Relaxed structures from a DFT study of CHCCH adsorbed on W(110)

They can include metastable forms and reference structures, such as a clean host or a free molecule. Learned potentials proposed many of the starting structures, and made any amorphous part.

A slab (C3H2W64), relaxed in rev-vdW-DF2 with the first 32 atoms held:
69
Lattice="10.9878 0 0 -3.6626 10.3594 0 0 0 22.5" pbc="T T F"
W 0 0 6
W 2.747 0 6
W 5.494 0 6
W 8.241 0 6
W -0.916 2.59 6
W 1.831 2.59 6
W 4.578 2.59 6
W 7.325 2.59 6
W -1.831 5.18 6
W 0.916 5.18 6
W 3.663 5.18 6
W 6.41 5.18 6
W -2.747 7.769 6
W 0 7.769 6
W 2.747 7.769 6
W 5.494 7.769 6
W 0.916 1.295 8.243
W 3.663 1.295 8.243
W 6.41 1.295 8.243
W 9.156 1.295 8.243
W 0 3.885 8.243
W 2.747 3.885 8.243
W 5.494 3.885 8.243
W 8.241 3.885 8.243
W -0.916 6.475 8.243
W 1.831 6.475 8.243
W 4.578 6.475 8.243
W 7.325 6.475 8.243
W -1.831 9.064 8.243
W 0.916 9.064 8.243
W 3.663 9.064 8.243
W 6.41 9.064 8.243
W 5.481 0.008 10.511
W 10.985 0 10.485
W -0.912 2.593 10.48
W 1.83 2.591 10.499
W 4.584 2.591 10.507
W 7.338 2.603 10.469
W -1.823 5.182 10.492
W 0.916 5.184 10.486
W 3.674 5.174 10.508
W 6.417 5.177 10.485
W 0.01 7.768 10.494
W 2.744 7.769 10.496
W 5.495 7.765 10.491
W 8.239 7.762 10.494
W -0.925 10.342 10.461
W 4.583 10.354 10.482
W 8.246 3.87 12.638
W 7.32 6.442 12.647
W -1.826 9.077 12.633
W 6.509 1.243 12.692
W 0.871 1.298 12.663
W 3.532 1.277 12.704
W 9.161 1.284 12.657
W 5.48 3.823 12.744
W 0.006 3.892 12.657
W 2.71 3.937 12.701
W -0.892 6.498 12.652
W 1.846 6.508 12.663
W 4.583 6.466 12.658
W 3.732 9.02 12.659
W 0.945 9.118 12.724
W 6.425 9.06 12.661
C 5.034 2 14.045
C 5.038 0.526 14.191
C 3.962 2.968 14.213
H 4.999 0.077 15.193
H 3.537 3.108 15.22

A slab (C3H2W64), relaxed in rev-vdW-DF2 with the first 32 atoms held:
69
Lattice="10.9878 0 0 -3.6626 10.3594 0 0 0 22.5" pbc="T T F"
W 0 0 6
W 2.747 0 6
W 5.494 0 6
W 8.241 0 6
W -0.916 2.59 6
W 1.831 2.59 6
W 4.578 2.59 6
W 7.325 2.59 6
W -1.831 5.18 6
W 0.916 5.18 6
W 3.663 5.18 6
W 6.41 5.18 6
W -2.747 7.769 6
W 0 7.769 6
W 2.747 7.769 6
W 5.494 7.769 6
W 0.916 1.295 8.243
W 3.663 1.295 8.243
W 6.41 1.295 8.243
W 9.156 1.295 8.243
W 0 3.885 8.243
W 2.747 3.885 8.243
W 5.494 3.885 8.243
W 8.241 3.885 8.243
W -0.916 6.475 8.243
W 1.831 6.475 8.243
W 4.578 6.475 8.243
W 7.325 6.475 8.243
W -1.831 9.064 8.243
W 0.916 9.064 8.243
W 3.663 9.064 8.243
W 6.41 9.064 8.243
W -0.001 0.002 10.5
W 8.243 -0.001 10.489
W 1.827 2.576 10.479
W 4.571 2.594 10.507
W 7.321 2.589 10.489
W 10.069 2.59 10.483
W 0.91 5.184 10.484
W 3.67 5.184 10.497
W 6.41 5.186 10.482
W 9.155 5.18 10.482
W -2.744 7.772 10.494
W 0.001 7.773 10.487
W 2.753 7.768 10.496
W 5.494 7.781 10.487
W -0.904 10.358 10.492
W 1.834 10.358 10.487
W 7.329 6.465 12.641
W -1.826 9.075 12.649
W 0.908 1.311 12.655
W 6.447 1.26 12.654
W 9.17 1.294 12.659
W -0.049 3.902 12.665
W 5.565 3.852 12.712
W 8.237 3.88 12.659
W 2.605 3.953 12.681
W 4.566 6.424 12.709
W -0.915 6.481 12.662
W 1.769 6.513 12.666
W 3.664 9.034 12.662
W 6.4 9.046 12.652
W 0.916 9.085 12.663
W 3.696 1.275 12.757
C 4.041 3.347 14.154
C 4.136 4.81 14.178
C 3.042 2.389 14.428
H 4.027 5.316 15.15
H 2.411 2.374 15.322
